Relaxed structures: Fm-3m NaCl(100) on R-3m Ca2PI(10-14)

5 cells of NaCl(100) on 2 of Ca2PI(10-14), with [031] along [1-210]; the film is strained by +1.3% and −2.3% in the plane and +0.5% along its normal. The learned potential PET-MAD placed the film on the substrate, for up to three pairs of terminations. DFT then relaxed up to 6 Å on each side of the interface, with the rest of the substrate held and the rest of the film rigid, and the same atoms of each slab alone.

The interface (24 Ca, 35 Cl, 12 I, 35 Na and 12 P atoms), relaxed in r2SCAN+rVV10:
118
Lattice="8.578 0 0 0 8.8878 0 0 0 50.4" pbc="T T F"
I 2.144 3.005 7.404
I 6.433 3.005 7.404
Ca 0 5.642 7.451
Ca 4.289 5.642 7.451
P 2.145 7.388 7.538
P 6.434 7.388 7.538
Ca 0 0.368 7.761
Ca 4.29 0.368 7.761
Ca 2.144 7.644 10.362
Ca 6.433 7.644 10.362
P 0 0.621 10.593
P 4.289 0.621 10.593
I 4.288 5.045 10.622
I 8.577 5.045 10.622
Ca 2.145 2.474 10.798
Ca 6.434 2.474 10.798
Ca 0 0.82 13.416
Ca 4.289 0.82 13.416
P 2.145 2.679 13.66
P 6.434 2.679 13.66
I 2.145 7.122 13.66
I 6.434 7.122 13.66
Ca 0 4.537 13.904
Ca 4.289 4.537 13.904
Ca 2.145 2.89 16.5
Ca 6.434 2.89 16.5
I 0 0.304 16.744
I 4.289 0.304 16.744
P 0 4.748 16.744
P 4.289 4.748 16.744
Ca 2.145 6.607 16.989
Ca 6.434 6.607 16.989
Ca 4.273 4.952 19.589
Ca 8.563 4.952 19.592
I 2.116 2.366 19.802
I 6.42 2.363 19.833
P 2.135 6.814 19.82
P 6.413 6.822 19.795
Ca 4.269 8.695 20.073
Ca 8.57 8.666 20.054
Ca 6.412 6.998 22.573
Ca 2.167 7.033 22.662
I 4.214 4.433 22.849
P 4.25 0.037 22.927
I 8.48 4.364 22.905
P 8.572 8.821 22.886
Ca 2.042 1.812 23.058
Ca 6.425 1.667 23.221
Na 0.341 8.559 25.82
Cl 1.4 2.35 25.874
Cl 6.49 0.844 26.1
Na 3.874 1.252 26.14
Cl 2.858 7.53 26.209
Na 2.125 4.956 26.311
Cl 8.042 5.991 26.274
Na 5.438 6.783 26.321
Na 7.353 3.414 26.4
Cl 4.728 4.078 26.384
Na 6.404 0.609 29.001
Cl 3.817 1.416 28.968
Na 1.273 2.308 29.023
Cl 2.072 4.969 29.036
Na 8.097 5.973 29.038
Cl 5.503 6.836 29.036
Na 2.9 7.657 29.011
Cl 0.369 8.613 28.954
Cl 7.301 3.258 29.068
Na 4.679 4.107 29.068
Cl 6.386 0.574 31.813
Na 3.812 1.463 31.813
Cl 1.239 2.352 31.813
Na 7.243 3.24 31.813
Cl 4.67 4.129 31.813
Na 2.096 5.018 31.813
Cl 8.101 5.907 31.813
Na 5.528 6.795 31.813
Cl 2.954 7.684 31.813
Na 0.381 8.573 31.813
Na 6.386 0.574 34.602
Cl 3.812 1.463 34.602
Na 1.239 2.352 34.602
Cl 7.243 3.24 34.602
Na 4.67 4.129 34.602
Cl 2.096 5.018 34.602
Na 8.101 5.907 34.602
Cl 5.528 6.795 34.602
Na 2.954 7.684 34.602
Cl 0.381 8.573 34.602
Cl 6.386 0.574 37.39
Na 3.812 1.463 37.39
Cl 1.239 2.352 37.39
Na 7.243 3.24 37.39
Cl 4.67 4.129 37.39
Na 2.096 5.018 37.39
Cl 8.101 5.907 37.39
Na 5.528 6.795 37.39
Cl 2.954 7.684 37.39
Na 0.381 8.573 37.39
Na 6.398 0.58 40.195
Cl 3.816 1.461 40.165
Na 1.251 2.357 40.195
Cl 7.247 3.239 40.165
Na 4.682 4.135 40.195
Cl 2.1 5.016 40.165
Na 8.113 5.912 40.195
Cl 5.532 6.794 40.165
Na 2.966 7.69 40.195
Cl 0.385 8.571 40.165
Na 3.817 1.463 42.909
Na 7.248 3.24 42.909
Na 2.102 5.018 42.909
Na 5.533 6.795 42.909
Na 0.386 8.573 42.909
Cl 6.389 0.572 43.019
Cl 1.243 2.349 43.019
Cl 4.674 4.127 43.019
Cl 8.105 5.904 43.019
Cl 2.958 7.682 43.019

The strained slab of Fm-3m NaCl(100) alone (35 Cl and 35 Na atoms), relaxed in r2SCAN+rVV10:
70
Lattice="8.578 0 0 0 8.8878 0 0 0 30.24" pbc="T T F"
Cl 6.352 0.568 6.706
Cl 1.204 2.348 6.706
Cl 4.635 4.123 6.711
Cl 8.067 5.902 6.708
Cl 2.92 7.679 6.706
Na 3.78 1.46 6.819
Na 7.211 3.236 6.82
Na 2.064 5.013 6.819
Na 5.495 6.789 6.82
Na 0.348 8.571 6.819
Na 6.35 0.568 9.515
Na 1.203 2.346 9.52
Na 4.634 4.122 9.523
Na 8.066 5.901 9.52
Na 2.918 7.675 9.515
Cl 3.774 1.454 9.554
Cl 7.207 3.235 9.553
Cl 2.06 5.012 9.556
Cl 5.49 6.789 9.556
Cl 0.342 8.568 9.554
Cl 6.35 0.576 12.329
Na 3.777 1.464 12.329
Cl 1.203 2.353 12.329
Na 7.208 3.242 12.329
Cl 4.634 4.131 12.329
Na 2.061 5.02 12.329
Cl 8.066 5.908 12.329
Na 5.492 6.797 12.329
Cl 2.919 7.686 12.329
Na 0.345 8.575 12.329
Na 6.35 0.576 15.117
Cl 3.777 1.464 15.117
Na 1.203 2.353 15.117
Cl 7.208 3.242 15.117
Na 4.634 4.131 15.117
Cl 2.061 5.02 15.117
Na 8.066 5.908 15.117
Cl 5.492 6.797 15.117
Na 2.919 7.686 15.117
Cl 0.345 8.575 15.117
Cl 6.35 0.576 17.906
Na 3.777 1.464 17.906
Cl 1.203 2.353 17.906
Na 7.208 3.242 17.906
Cl 4.634 4.131 17.906
Na 2.061 5.02 17.906
Cl 8.066 5.908 17.906
Na 5.492 6.797 17.906
Cl 2.919 7.686 17.906
Na 0.345 8.575 17.906
Na 6.362 0.581 20.71
Cl 3.781 1.463 20.681
Na 1.215 2.359 20.71
Cl 7.212 3.24 20.681
Na 4.646 4.136 20.71
Cl 2.065 5.018 20.681
Na 8.078 5.914 20.71
Cl 5.496 6.795 20.681
Na 2.931 7.692 20.71
Cl 0.349 8.573 20.681
Na 3.782 1.464 23.425
Na 7.213 3.242 23.425
Na 2.066 5.019 23.425
Na 5.497 6.797 23.425
Na 0.35 8.575 23.425
Cl 6.354 0.574 23.534
Cl 1.207 2.351 23.534
Cl 4.638 4.129 23.534
Cl 8.069 5.906 23.534
Cl 2.923 7.684 23.534
